Relaxed surfaces of Cs3ErAs2 (Pccm)

Miller indices refer to the conventional cell with roughly a = 8.7 Å, b = 8.2 Å, c = 7.4 Å. A slab's termination, or an adsorbate's site, needn't be the most stable one. Unless it was free, the lattice is the bulk crystal's, which may come from another functional.

A (100) slab (8 As, 12 Cs and 4 Er atoms), relaxed in r2SCAN:
24
Lattice="7.3816 0 0 0 8.1504 0 0 0 33.7002" pbc="T T F"
Cs 1.845 0 8.432
Cs 7.303 3.018 10.67
Cs 3.769 5.132 10.67
As 3.639 1.489 11.006
As 0.051 6.661 11.006
Er 5.536 0 12.466
Er 1.845 0 12.576
As 7.344 1.478 14.059
As 3.729 6.672 14.059
Cs 3.686 3.015 14.455
Cs 0.005 5.135 14.455
Cs 5.536 0 16.837
Cs 1.845 0 16.863
Cs 7.377 3.015 19.245
Cs 3.695 5.135 19.245
As 3.653 1.478 19.641
As 0.038 6.672 19.641
Er 5.536 0 21.124
Er 1.845 0 21.234
As 7.33 1.489 22.694
As 3.742 6.661 22.694
Cs 3.612 3.018 23.03
Cs 0.078 5.132 23.03
Cs 5.536 0 25.269

A (100) slab (8 As, 12 Cs and 4 Er atoms), relaxed in r2SCAN with the first 8 atoms held:
24
Lattice="7.3816 0 0 0 8.1504 0 0 0 31.2812" pbc="T T F"
Er 1.845 0 12.52
Er 5.536 0 12.52
As 0 1.476 14.053
As 3.691 6.674 14.053
Cs 3.691 3.022 14.431
Cs 0 5.128 14.431
Cs 1.845 0 16.85
Cs 5.536 0 16.85
Cs 1.845 0 8.218
Cs 5.536 0 8.218
Cs 0 3.113 10.669
Cs 3.691 5.038 10.669
As 3.691 1.379 10.893
As 0 6.772 10.893
Cs 0 3.111 19.368
Cs 3.691 5.039 19.368
As 3.691 1.445 19.565
As 0 6.706 19.565
Er 1.845 0 21.135
Er 5.536 0 21.135
As 0 1.532 22.564
As 3.691 6.619 22.564
Cs 3.691 2.708 23.441
Cs 0 5.443 23.441

A (010) slab (8 As, 12 Cs and 4 Er atoms), relaxed in r2SCAN:
24
Lattice="7.3816 0 0 0 8.6601 0 0 0 30.5748" pbc="T T F"
Cs 3.691 1.749 8.187
Cs 0 6.911 8.187
As 0 1.498 9.733
As 3.691 7.163 9.733
Er 1.845 0 11.242
Er 5.536 0 11.242
Cs 1.845 4.33 11.156
Cs 5.536 4.33 11.156
As 3.691 1.561 12.691
As 0 7.099 12.691
Cs 0 1.934 14.237
Cs 3.691 6.726 14.237
Cs 3.691 1.934 16.338
Cs 0 6.726 16.338
As 0 1.561 17.884
As 3.691 7.099 17.884
Er 1.845 0 19.333
Er 5.536 0 19.333
Cs 1.845 4.33 19.418
Cs 5.536 4.33 19.418
As 3.691 1.498 20.842
As 0 7.163 20.842
Cs 0 1.749 22.388
Cs 3.691 6.911 22.388

A (120) slab (12 As, 18 Cs and 6 Er atoms), relaxed in r2SCAN with the first 20 atoms held:
36
Lattice="7.3816 0 0 0 19.1421 0 0 0 30.8511" pbc="T T F"
As 3.691 2.015 12.421
As 0 12.064 13.437
Cs 0 8.29 13.505
Cs 1.845 15.224 13.582
Cs 5.536 15.224 13.582
Cs 0 3.016 13.659
As 0 18.384 13.726
As 3.691 9.291 14.742
Cs 3.691 18.7 15.286
Er 1.845 11.306 15.426
Er 5.536 11.306 15.426
Cs 3.691 3.913 15.565
As 3.691 13.321 16.109
As 0 4.228 17.125
Cs 0 0.454 17.192
Cs 1.845 7.388 17.269
Cs 5.536 7.388 17.269
Cs 0 14.322 17.346
As 0 10.548 17.414
As 3.691 1.455 18.43
Cs 3.691 19.134 8.148
As 0 0.795 9.776
Cs 1.856 3.763 9.915
Cs 5.525 3.763 9.915
Cs 0 16.17 9.886
As 3.691 17.142 11.022
Er 1.849 19.13 11.765
Er 5.533 19.13 11.765
Cs 3.691 11.5 11.919
Cs 3.691 11.023 18.956
Er 1.848 3.437 19.103
Er 5.534 3.437 19.103
As 3.691 5.434 19.799
As 0 2.67 21.028
Cs 0 6.18 21.381
Cs 3.691 1.917 22.157
